Relaxed point defects in MgAl2Se4 (R-3m)

Each is one defect in a periodic cell, named by the atoms that it adds and removes. Nearby atoms may have rearranged, and its site needn't be the most stable one. Unless it was free, the lattice is the bulk crystal's, which may come from another functional.

One interstitial Mg atom (Al14Mg8Se28, charge +2), relaxed in r2SCAN+rVV10:
50
Lattice="-9.6873 -3.3558 0 -7.7498 6.7116 0 -1.9375 -1.1186 -12.8975" pbc="T T T"
Mg -13.63 -1.048 -12.851
Mg -9.668 -1.03 -12.86
Mg -7.685 2.168 -12.857
Mg -15.417 2.268 -12.856
Mg -5.899 -1.148 -12.85
Mg -11.649 2.15 -12.846
Se -9.536 -3.252 -11.366
Se -11.647 -0.055 -11.401
Se -7.754 -0.001 -11.373
Se -15.545 0.061 -11.407
Se -9.678 3.165 -11.361
Se -13.504 3.358 -11.399
Se -4.068 0.105 -11.347
Mg -9.709 5.602 -11.113
Al -9.564 -3.264 -9.051
Al -15.511 0.03 -9.113
Al -11.645 -0.007 -9.108
Al -7.758 0.007 -9.079
Al -13.55 3.355 -9.105
Al -4.023 0.086 -9.032
Al -9.688 3.21 -9.047
Se -9.698 5.605 -8.253
Se -13.594 -1.069 -8.016
Se -9.706 -1.078 -8.003
Se -5.857 -1.142 -8.011
Se -15.478 2.243 -8.016
Se -11.653 2.208 -8.023
Se -7.721 2.23 -8.016
Se -11.661 0.007 -4.797
Se -7.729 0.026 -4.781
Se -3.902 -0.007 -4.79
Se -9.674 3.312 -4.805
Se -5.788 3.307 -4.79
Se -13.524 3.378 -4.8
Se -9.681 -3.37 -4.56
Al -9.697 -0.981 -3.764
Al -15.362 2.154 -3.775
Al -9.81 5.503 -3.761
Al -5.829 -1.121 -3.702
Al -11.624 2.229 -3.731
Al -7.735 2.242 -3.699
Al -3.869 2.208 -3.695
Mg -9.672 -3.363 -1.65
Se -9.699 -0.923 -1.45
Se -15.31 2.132 -1.461
Se -5.876 -1.12 -1.408
Se -11.625 2.24 -1.436
Se -3.834 2.176 -1.401
Se -7.732 2.293 -1.406
Se -9.848 5.487 -1.446

One interstitial Mg atom (Al14Mg8Se28), loosely relaxed in r2SCAN+rVV10:
50
Lattice="-9.6873 -3.3558 0 -7.7498 6.7116 0 -1.9375 -1.1186 -12.8975" pbc="T T T"
Mg -13.52 -1.093 -12.851
Mg -9.635 -1.112 -12.865
Mg -7.814 2.277 -12.881
Mg -11.6 -4.397 -12.803
Se -13.662 3.411 -11.604
Se -9.637 -3.345 -11.46
Se -11.56 0.001 -11.485
Se -7.708 0.079 -11.449
Se -15.464 0.008 -11.283
Se -3.87 -0.036 -11.255
Se -9.726 3.415 -11.298
Al -13.889 1.659 -10.082
Mg -12.053 4.279 -9.953
Al -11.88 0.33 -9.173
Al -9.659 -3.294 -9.133
Al -7.681 -0.087 -9.129
Al -9.434 3.319 -8.961
Al -15.425 -0.079 -8.874
Al -3.85 0.191 -8.904
Se -9.729 -1.039 -8.221
Se -15.537 2.246 -8.153
Se -5.729 -1.085 -8.122
Se -9.63 5.645 -8.077
Se -7.627 2.115 -7.98
Se -11.401 2.426 -8.026
Se -13.439 -1.079 -7.824
Se -11.602 0.03 -4.764
Se -7.764 0.039 -4.773
Se -13.569 3.376 -4.795
Se -9.682 -3.323 -4.747
Se -3.837 0.039 -4.712
Se -9.673 3.418 -4.715
Se -5.794 3.383 -4.746
Al -5.822 -1.09 -3.775
Al -9.683 -1.092 -3.696
Al -15.496 2.269 -3.722
Al -11.635 2.269 -3.741
Al -7.742 2.266 -3.71
Al -3.851 2.284 -3.7
Al -9.661 5.638 -3.649
Se -5.819 -1.067 -1.491
Se -9.684 -1.09 -1.405
Se -15.571 2.244 -1.42
Se -11.668 2.242 -1.449
Se -7.755 2.249 -1.419
Se -3.873 2.356 -1.398
Se -9.672 5.662 -1.347
Mg -13.648 3.384 -0.156
Mg -3.921 0.139 -0.104
Mg -9.715 3.34 -0.062

One interstitial Mg atom (Al14Mg8Se28, charge +1, atomic moments summing to 0.4 μB), loosely relaxed in r2SCAN+rVV10:
50
Lattice="-9.6873 -3.3558 0 -7.7498 6.7116 0 -1.9375 -1.1186 -12.8975" pbc="T T T"
Mg -13.591 -1.134 -12.892
Mg -9.692 -1.064 -12.876
Mg -11.622 -4.385 -12.816
Se -13.723 3.42 -11.573
Se -9.689 -3.288 -11.45
Se -11.737 0.113 -11.35
Se -7.769 0.102 -11.434
Se -15.468 0.011 -11.27
Se -3.89 -0.019 -11.262
Se -9.753 3.425 -11.304
Al -13.722 1.512 -10.242
Mg -12.039 4.311 -10.029
Al -9.573 -3.41 -9.137
Al -7.58 -0.085 -9.127
Al -11.472 0.086 -9.008
Al -9.47 3.277 -8.97
Al -15.452 -0.071 -8.882
Al -3.782 0.191 -8.91
Se -15.393 2.215 -8.198
Se -9.556 -1.162 -8.116
Se -5.649 -1.082 -8.11
Se -11.499 2.324 -8.126
Se -9.587 5.598 -8.065
Se -7.637 2.108 -7.96
Se -13.393 -1.028 -7.89
Se -7.776 0.051 -4.756
Se -13.569 3.38 -4.769
Se -9.684 -3.301 -4.734
Se -11.609 0.041 -4.744
Se -3.852 0.053 -4.74
Se -9.693 3.416 -4.703
Se -5.821 3.39 -4.743
Al -5.824 -1.078 -3.778
Al -9.689 -1.075 -3.676
Al -15.506 2.274 -3.72
Al -11.643 2.271 -3.707
Al -7.76 2.272 -3.695
Al -3.872 2.288 -3.721
Al -9.678 5.654 -3.677
Se -5.86 -1.028 -1.489
Se -9.704 -1.06 -1.373
Se -11.695 2.244 -1.402
Se -15.599 2.256 -1.413
Se -7.817 2.28 -1.391
Se -3.928 2.363 -1.415
Se -9.71 5.73 -1.372
Mg -13.693 3.44 -0.185
Mg -3.971 0.154 -0.113
Mg -9.76 3.451 -0.113
Mg -5.907 3.404 -0.02

One interstitial Se atom (Al14Mg7Se29, charge -2), loosely relaxed in r2SCAN+rVV10:
50
Lattice="-9.6873 -3.3558 0 -7.7498 6.7116 0 -1.9375 -1.1186 -12.8975" pbc="T T T"
Mg -13.607 -1.207 -12.891
Mg -7.808 2.328 -12.879
Mg -5.798 -1.11 -12.779
Mg -11.638 2.268 -12.783
Mg -9.709 5.587 -12.779
Se -9.564 -3.32 -11.625
Se -11.648 -0.122 -11.637
Se -7.853 0.09 -11.617
Se -15.492 0.001 -11.464
Se -3.883 -0.04 -11.351
Se -13.535 3.382 -11.364
Se -9.731 3.395 -11.374
Al -11.708 -0.417 -9.353
Al -9.261 -3.268 -9.344
Al -8.069 0.31 -9.333
Al -15.496 -0.01 -9.152
Al -4.004 -0.262 -8.976
Al -13.281 3.372 -8.993
Al -9.854 3.557 -8.993
Se -6.346 -0.85 -8.355
Se -11.532 1.674 -8.395
Se -9.202 5.868 -8.374
Se -9.685 -1.151 -8.272
Se -13.655 -1.293 -8.156
Se -15.289 2.227 -8.141
Se -7.844 2.414 -8.138
Se -11.644 4.463 -7.557
Se -9.685 -3.373 -4.817
Se -11.629 0.007 -4.803
Se -7.761 0.012 -4.802
Se -3.847 0.038 -4.792
Se -13.586 3.347 -4.779
Se -9.694 3.371 -4.789
Se -5.802 3.359 -4.792
Al -9.698 -1.139 -3.767
Al -5.801 -1.102 -3.779
Al -7.765 2.251 -3.753
Al -15.521 2.23 -3.718
Al -11.634 2.244 -3.737
Al -3.866 2.251 -3.715
Al -9.684 5.601 -3.712
Se -9.717 -1.177 -1.494
Se -5.754 -1.113 -1.503
Se -11.598 2.204 -1.454
Se -7.782 2.292 -1.484
Se -3.924 2.239 -1.435
Se -15.499 2.276 -1.44
Se -9.697 5.606 -1.428
Mg -7.747 0 -0.159
Mg -13.469 3.355 -0.01

One interstitial Se atom (Al14Mg7Se29), loosely relaxed in r2SCAN+rVV10:
50
Lattice="-9.6873 -3.3558 0 -7.7498 6.7116 0 -1.9375 -1.1186 -12.8975" pbc="T T T"
Mg -9.73 -1.161 -12.867
Mg -15.554 2.238 -12.865
Se -15.556 0.007 -11.508
Se -11.649 -0.018 -11.466
Se -7.755 -0.015 -11.543
Se -3.919 0.002 -11.513
Se -9.722 3.346 -11.502
Se -13.554 3.352 -11.517
Se -9.748 -3.378 -11.376
Al -7.644 -0.082 -9.274
Al -4.08 0.238 -9.265
Al -9.56 3.103 -9.253
Al -11.572 0.009 -9.18
Al -15.525 0.189 -9.236
Al -13.413 3.382 -9.243
Al -9.696 -3.323 -9.069
Se -5.758 -1.121 -8.154
Se -9.561 -1.015 -8.15
Se -13.641 -0.887 -8.174
Se -7.569 2.095 -8.201
Se -15.332 2.377 -8.167
Se -11.542 2.236 -8.144
Se -2.251 0.06 -7.778
Se -8.78 4.774 -7.749
Se -9.73 -3.38 -4.766
Se -11.67 -0.039 -4.791
Se -7.788 -0.047 -4.782
Se -13.605 3.32 -4.782
Se -5.873 3.328 -4.798
Se -3.956 -0.047 -4.727
Se -9.751 3.299 -4.729
Al -5.885 -1.176 -3.697
Al -9.734 -1.146 -3.727
Al -15.545 2.201 -3.738
Al -11.691 2.183 -3.711
Al -7.795 2.187 -3.73
Al -3.936 2.211 -3.746
Al -9.74 5.555 -3.722
Se -15.536 2.236 -1.452
Se -3.909 2.234 -1.464
Se -5.87 -1.154 -1.415
Se -9.728 -1.126 -1.439
Se -11.681 2.23 -1.432
Se -7.782 2.189 -1.448
Se -9.692 5.575 -1.44
Mg -3.9 -0.018 -0.068
Mg -5.859 3.349 -0.058
Mg -9.691 -3.346 -0.009
Mg -11.661 0.005 -0.023
Mg -9.712 3.319 -0.039

One interstitial Se atom (Al14Mg7Se29, charge -1, atomic moments summing to 0.6 μB), loosely relaxed in r2SCAN+rVV10:
50
Lattice="-9.6873 -3.3558 0 -7.7498 6.7116 0 -1.9375 -1.1186 -12.8975" pbc="T T T"
Mg -9.755 -1.173 -12.867
Mg -1.96 -1.105 -12.86
Mg -11.647 2.167 -12.896
Mg -13.634 -1.095 -12.834
Mg -15.57 2.23 -12.843
Se -7.755 -0.048 -11.59
Se -3.951 0.014 -11.502
Se -13.542 3.345 -11.538
Se -9.749 3.324 -11.479
Se -9.751 -3.362 -11.402
Se -11.657 -0.057 -11.402
Se -15.631 0.048 -11.43
Al -7.556 -0.227 -9.326
Al -13.306 3.353 -9.26
Al -4.081 0.364 -9.24
Al -9.483 2.967 -9.228
Al -9.72 -3.299 -9.075
Al -11.64 -0.148 -9.078
Al -15.851 0.344 -9.119
Se -5.644 -1.165 -8.188
Se -9.482 -1.037 -8.169
Se -13.872 -0.77 -8.207
Se -7.575 1.851 -8.206
Se -15.261 2.521 -8.18
Se -11.5 2.158 -8.144
Se -11.898 -3.029 -7.861
Se -8.492 4.689 -7.95
Se -9.727 -3.367 -4.782
Se -11.664 -0.025 -4.796
Se -7.79 -0.038 -4.777
Se -13.593 3.316 -4.784
Se -9.75 3.315 -4.758
Se -5.88 3.339 -4.799
Se -3.945 -0.028 -4.745
Al -5.873 -1.17 -3.715
Al -9.734 -1.144 -3.72
Al -15.55 2.214 -3.738
Al -11.68 2.191 -3.701
Al -7.803 2.201 -3.731
Al -3.935 2.229 -3.748
Al -9.731 5.569 -3.735
Se -15.555 2.246 -1.455
Se -3.919 2.253 -1.466
Se -9.688 5.559 -1.451
Se -5.871 -1.163 -1.438
Se -9.765 -1.121 -1.435
Se -11.687 2.22 -1.416
Se -7.783 2.184 -1.447
Mg -3.895 -0.021 -0.087
Mg -5.864 3.374 -0.018

Al in place of one Se atom (Al15Mg7Se27, charge -3), relaxed in r2SCAN+rVV10:
49
Lattice="-9.6873 -3.3558 0 -7.7498 6.7116 0 -1.9375 -1.1186 -12.8975" pbc="T T T"
Mg -9.706 -1.153 -12.828
Mg -13.556 -1.14 -12.841
Mg -15.538 2.241 -12.833
Mg -7.776 2.245 -12.831
Mg -9.72 5.576 -12.848
Se -15.5 0.002 -11.476
Se -11.633 0.033 -11.498
Se -7.73 -0.021 -11.522
Se -3.896 -0.014 -11.475
Se -9.707 3.35 -11.459
Se -13.554 3.362 -11.523
Se -9.71 -3.362 -11.439
Al -11.647 0.028 -9.172
Al -7.745 0.023 -9.205
Al -15.497 0.053 -9.152
Al -13.55 3.37 -9.19
Al -10.008 -3.48 -9.065
Al -3.577 -0.148 -9.092
Al -9.667 3.726 -9.074
Se -13.59 -1.089 -8.21
Se -5.852 -1.121 -8.225
Se -9.686 -1.039 -8.217
Se -11.641 2.234 -8.212
Se -7.719 2.229 -8.215
Se -15.488 2.296 -8.216
Al -9.704 5.626 -7.42
Se -9.564 -3.314 -4.815
Se -11.632 -0.045 -4.778
Se -7.754 -0.012 -4.794
Se -3.969 0.035 -4.825
Se -9.672 3.223 -4.825
Se -13.508 3.335 -4.767
Se -5.819 3.384 -4.775
Al -9.68 5.579 -4.034
Al -9.667 -1.128 -3.721
Al -5.833 -1.121 -3.714
Al -11.593 2.18 -3.708
Al -7.741 2.21 -3.721
Al -3.918 2.23 -3.723
Al -15.454 2.265 -3.699
Se -9.686 5.592 -1.683
Se -9.696 -1.123 -1.445
Se -5.839 -1.137 -1.436
Se -15.508 2.224 -1.424
Se -11.641 2.224 -1.431
Se -7.739 2.21 -1.443
Se -3.885 2.255 -1.443
Mg -3.827 -0.014 -0.045
Mg -9.671 3.408 -0.033

Al in place of one Se atom (Al15Mg7Se27, charge -1), relaxed in r2SCAN+rVV10:
49
Lattice="-9.6873 -3.3558 0 -7.7498 6.7116 0 -1.9375 -1.1186 -12.8975" pbc="T T T"
Mg -13.574 -1.134 -12.882
Mg -5.79 -1.111 -12.875
Mg -11.613 2.226 -12.879
Mg -15.502 2.255 -12.891
Mg -9.686 5.593 -12.765
Se -9.638 -3.325 -11.453
Se -15.515 0.025 -11.487
Se -11.633 -0.025 -11.49
Se -7.747 0.002 -11.506
Se -13.538 3.356 -11.476
Se -3.916 0.03 -11.422
Se -9.684 3.298 -11.449
Al -11.681 -0.039 -9.191
Al -7.758 0.018 -9.21
Al -15.538 0.1 -9.187
Al -13.485 3.363 -9.176
Al -9.599 -3.258 -9.1
Al -3.995 0.071 -9.063
Al -9.662 3.247 -9.094
Al -9.692 5.602 -8.374
Se -5.93 -1.143 -8.128
Se -13.662 -1.016 -8.128
Se -9.683 -0.986 -8.142
Se -11.648 2.133 -8.136
Se -7.664 2.176 -8.132
Se -15.404 2.304 -8.13
Se -9.696 -3.369 -4.796
Se -11.613 -0.008 -4.786
Se -7.753 -0.015 -4.782
Se -3.855 -0.009 -4.789
Se -13.564 3.341 -4.79
Se -9.692 3.365 -4.793
Se -5.812 3.352 -4.793
Al -9.691 -1.135 -3.715
Al -5.81 -1.134 -3.742
Al -15.507 2.225 -3.723
Al -11.631 2.228 -3.73
Al -7.753 2.227 -3.744
Al -3.873 2.236 -3.739
Al -9.683 5.586 -3.696
Se -5.791 -1.114 -1.464
Se -7.758 2.223 -1.465
Se -3.888 2.239 -1.458
Se -9.696 -1.148 -1.435
Se -11.625 2.232 -1.449
Se -15.518 2.256 -1.443
Se -9.668 5.595 -1.419
Mg -7.747 -0.021 -0.005
Mg -5.831 3.369 -0.001

Al in place of one Se atom (Al15Mg7Se27, charge +1), loosely relaxed in r2SCAN+rVV10:
49
Lattice="-9.6873 -3.3558 0 -7.7498 6.7116 0 -1.9375 -1.1186 -12.8975" pbc="T T T"
Mg -9.684 -1.19 -12.89
Mg -13.555 -1.11 -12.866
Mg -11.623 2.263 -12.847
Mg -5.815 -1.265 -12.519
Mg -9.672 5.474 -12.502
Se -15.541 -0.055 -11.522
Se -11.608 -0.053 -11.484
Se -9.641 -3.377 -11.441
Se -7.776 -0.05 -11.428
Se -13.593 3.177 -11.413
Se -9.679 3.213 -11.38
Se -3.882 0.029 -11.324
Al -15.511 -0.014 -9.215
Al -11.634 -0.006 -9.186
Al -9.674 -3.355 -9.138
Al -7.756 0.005 -9.128
Al -13.556 3.328 -9.12
Al -9.691 3.334 -9.083
Al -3.89 0.037 -9.03
Se -5.844 -1.151 -8.095
Se -13.582 -1.052 -8.088
Se -9.707 -1.114 -8.124
Se -15.509 2.196 -8.129
Se -11.629 2.21 -8.081
Se -7.726 2.232 -8.086
Se -9.679 5.588 -8.093
Se -9.499 -3.314 -5.039
Se -4.015 0.033 -5.022
Se -11.603 0.016 -4.803
Se -13.541 3.358 -4.76
Se -9.666 3.438 -4.751
Se -5.809 3.37 -4.774
Se -7.745 0.037 -4.744
Al -9.659 5.85 -3.992
Al -9.688 -1.182 -3.852
Al -3.859 2.183 -3.864
Al -5.803 -1.1 -3.751
Al -15.495 2.243 -3.756
Al -11.59 2.273 -3.748
Al -7.752 2.28 -3.73
Al -1.921 0.079 -1.662
Se -9.822 -1.371 -1.523
Se -3.717 1.986 -1.535
Se -5.743 -1.125 -1.437
Se -15.636 2.127 -1.447
Se -11.577 2.247 -1.445
Se -7.817 2.19 -1.421
Mg -13.623 3.285 -0.108
Mg -5.816 3.237 -0.006

Al in place of one Se atom (Al15Mg7Se27, charge +3), relaxed in r2SCAN+rVV10:
49
Lattice="-9.6873 -3.3558 0 -7.7498 6.7116 0 -1.9375 -1.1186 -12.8975" pbc="T T T"
Mg -7.619 2.214 -12.895
Mg -9.699 -1.201 -12.848
Mg -15.438 2.278 -12.838
Mg -6.04 -1.028 -12.719
Mg -11.577 -4.101 -12.469
Mg -11.833 1.922 -12.51
Se -9.782 3.429 -11.759
Se -4.049 0.048 -11.457
Se -15.497 0.056 -11.492
Se -11.651 -0.263 -11.367
Se -7.937 0.104 -11.426
Se -13.556 3.434 -11.436
Se -9.514 -3.339 -11.335
Al -9.775 3.425 -9.314
Al -15.535 0.053 -9.185
Al -11.679 -0.014 -9.072
Al -7.837 0.047 -9.12
Al -3.973 0.06 -9.143
Al -13.629 3.413 -9.117
Al -9.701 -3.311 -9.035
Se -11.64 2.29 -8.208
Se -7.86 2.342 -8.235
Se -9.774 5.6 -8.207
Se -13.652 -1.091 -8.076
Se -5.897 -1.062 -8.097
Se -15.515 2.243 -8.069
Se -9.732 -1.081 -8.023
Se -9.652 -3.354 -4.869
Se -9.67 3.329 -4.885
Se -5.758 3.303 -4.852
Se -7.694 -0.07 -4.796
Se -11.578 -0.019 -4.773
Se -13.476 3.358 -4.819
Se -3.751 -0.076 -4.672
Al -15.44 2.23 -3.945
Al -7.744 2.191 -3.928
Al -9.651 -1.165 -3.756
Al -11.562 2.215 -3.767
Al -3.829 2.208 -3.759
Al -5.755 -1.149 -3.724
Al -9.552 5.509 -3.683
Se -15.588 2.24 -1.576
Se -7.84 2.34 -1.56
Al -8.156 4.742 -1.611
Se -3.858 2.157 -1.457
Se -11.614 2.327 -1.454
Se -9.724 -1.154 -1.434
Se -5.819 -1.111 -1.417
Mg -11.686 0.03 -0.071

Al in place of one Se atom (Al15Mg7Se27, charge -2, atomic moments summing to 0.3 μB), relaxed in r2SCAN+rVV10:
49
Lattice="-9.6873 -3.3558 0 -7.7498 6.7116 0 -1.9375 -1.1186 -12.8975" pbc="T T T"
Mg -13.569 -1.138 -12.87
Mg -9.695 -1.147 -12.876
Mg -5.784 -1.11 -12.892
Mg -11.61 2.248 -12.887
Mg -15.518 2.252 -12.872
Mg -7.777 2.255 -12.874
Mg -9.695 5.592 -12.776
Se -9.663 -3.337 -11.451
Se -15.509 0.017 -11.494
Se -11.634 -0.004 -11.502
Se -7.747 0 -11.527
Se -13.548 3.36 -11.504
Se -3.907 0.018 -11.448
Se -9.692 3.324 -11.449
Al -11.663 -0.005 -9.19
Al -7.753 0.022 -9.221
Al -15.517 0.076 -9.182
Al -13.519 3.366 -9.189
Al -9.79 -3.361 -9.086
Al -3.805 -0.03 -9.077
Al -9.66 3.471 -9.078
Se -5.899 -1.132 -8.185
Se -13.628 -1.046 -8.178
Se -9.682 -1.004 -8.189
Se -11.65 2.178 -8.183
Se -7.683 2.195 -8.18
Se -15.442 2.298 -8.18
Al -9.696 5.613 -7.831
Se -9.658 -3.36 -4.8
Se -11.614 -0.02 -4.793
Se -7.747 -0.017 -4.798
Se -3.881 -0.002 -4.802
Se -13.55 3.335 -4.791
Se -9.685 3.321 -4.8
Se -5.814 3.351 -4.797
Al -9.68 5.578 -3.777
Al -9.679 -1.136 -3.725
Al -5.813 -1.135 -3.738
Al -15.489 2.228 -3.72
Al -11.623 2.21 -3.726
Al -7.749 2.216 -3.739
Al -3.883 2.233 -3.74
Se -5.806 -1.12 -1.46
Se -7.753 2.218 -1.46
Se -3.889 2.247 -1.46
Se -9.673 5.596 -1.487
Se -9.696 -1.141 -1.446
Se -15.518 2.246 -1.442
Se -11.631 2.232 -1.447

Al in place of one Se atom (Al15Mg7Se27, atomic moments summing to 0.4 μB), relaxed in r2SCAN+rVV10:
49
Lattice="-9.6873 -3.3558 0 -7.7498 6.7116 0 -1.9375 -1.1186 -12.8975" pbc="T T T"
Mg -13.527 -1.155 -12.869
Mg -9.725 -1.046 -12.883
Mg -15.524 2.216 -12.858
Mg -11.498 -4.419 -12.794
Mg -5.796 -1.112 -12.656
Mg -11.593 2.257 -12.665
Se -15.485 -0.029 -11.499
Se -7.771 0.034 -11.452
Se -9.615 3.39 -11.476
Se -9.614 -3.282 -11.416
Se -11.632 -0.006 -11.403
Se -3.807 -0.023 -11.438
Se -13.583 3.328 -11.356
Al -15.505 -0.005 -9.202
Al -7.761 0.003 -9.152
Al -9.684 3.365 -9.169
Al -9.677 -3.344 -9.122
Al -11.615 0 -9.107
Al -3.873 -0.006 -9.134
Al -13.592 3.33 -9.063
Se -13.58 -1.108 -8.127
Se -9.679 -1.116 -8.069
Se -5.825 -1.105 -8.106
Se -15.545 2.186 -8.072
Se -11.603 2.243 -8.092
Se -7.746 2.234 -8.137
Se -9.689 5.59 -8.114
Se -3.853 0.195 -5.012
Se -9.475 3.318 -4.986
Se -13.692 3.315 -4.944
Se -9.696 -3.283 -4.747
Se -7.591 -0.046 -4.667
Se -11.522 0.191 -4.671
Se -5.754 3.383 -4.727
Al -9.834 5.55 -3.888
Al -5.355 -1.322 -3.803
Al -7.681 2.191 -3.766
Al -15.559 2.28 -3.773
Al -3.746 2.326 -3.778
Al -11.571 2.761 -3.816
Al -9.621 -1.038 -3.746
Al -11.099 4.8 -1.85
Se -5.765 -1.109 -1.475
Se -3.758 2.128 -1.451
Se -11.581 2.305 -1.472
Se -9.667 -1.15 -1.405
Se -15.522 2.241 -1.448
Se -7.821 2.321 -1.439
Mg -5.756 3.314 -0.126

Al in place of one Se atom (Al15Mg7Se27, charge +2, atomic moments summing to 0.3 μB), relaxed in r2SCAN+rVV10:
49
Lattice="-9.6873 -3.3558 0 -7.7498 6.7116 0 -1.9375 -1.1186 -12.8975" pbc="T T T"
Mg -9.746 -1.165 -12.864
Mg -7.713 2.229 -12.867
Mg -15.508 2.279 -12.86
Mg -5.982 -1.031 -12.733
Mg -11.645 -4.283 -12.51
Mg -11.764 2.095 -12.533
Se -15.518 0.048 -11.5
Se -9.726 3.379 -11.496
Se -9.613 -3.33 -11.38
Se -11.671 -0.146 -11.411
Se -7.906 0.068 -11.43
Se -4.018 0.066 -11.443
Se -13.609 3.432 -11.434
Al -15.501 0.022 -9.193
Al -9.692 3.367 -9.155
Al -9.684 -3.33 -9.076
Al -11.649 -0.012 -9.109
Al -7.784 0.029 -9.129
Al -3.918 0.02 -9.134
Al -13.575 3.387 -9.121
Se -13.603 -1.11 -8.097
Se -9.705 -1.089 -8.068
Se -5.851 -1.095 -8.095
Se -15.494 2.231 -8.105
Se -11.637 2.245 -8.139
Se -7.75 2.272 -8.131
Se -9.722 5.605 -8.135
Se -9.588 -3.293 -4.98
Se -9.694 3.245 -4.99
Se -11.589 -0.02 -4.758
Se -7.684 -0.047 -4.759
Se -5.761 3.312 -4.827
Se -13.494 3.355 -4.792
Se -3.767 -0.067 -4.713
Al -15.481 2.234 -3.91
Al -7.761 2.23 -3.897
Al -9.486 5.476 -3.902
Al -9.649 -1.161 -3.754
Al -11.573 2.222 -3.759
Al -5.744 -1.148 -3.714
Al -3.828 2.193 -3.743
Al -8.372 4.876 -1.705
Se -15.676 2.227 -1.559
Se -7.892 2.419 -1.545
Se -9.748 -1.199 -1.435
Se -5.827 -1.081 -1.407
Se -3.895 2.193 -1.441
Se -11.611 2.358 -1.446
Mg -11.68 0.051 -0.076
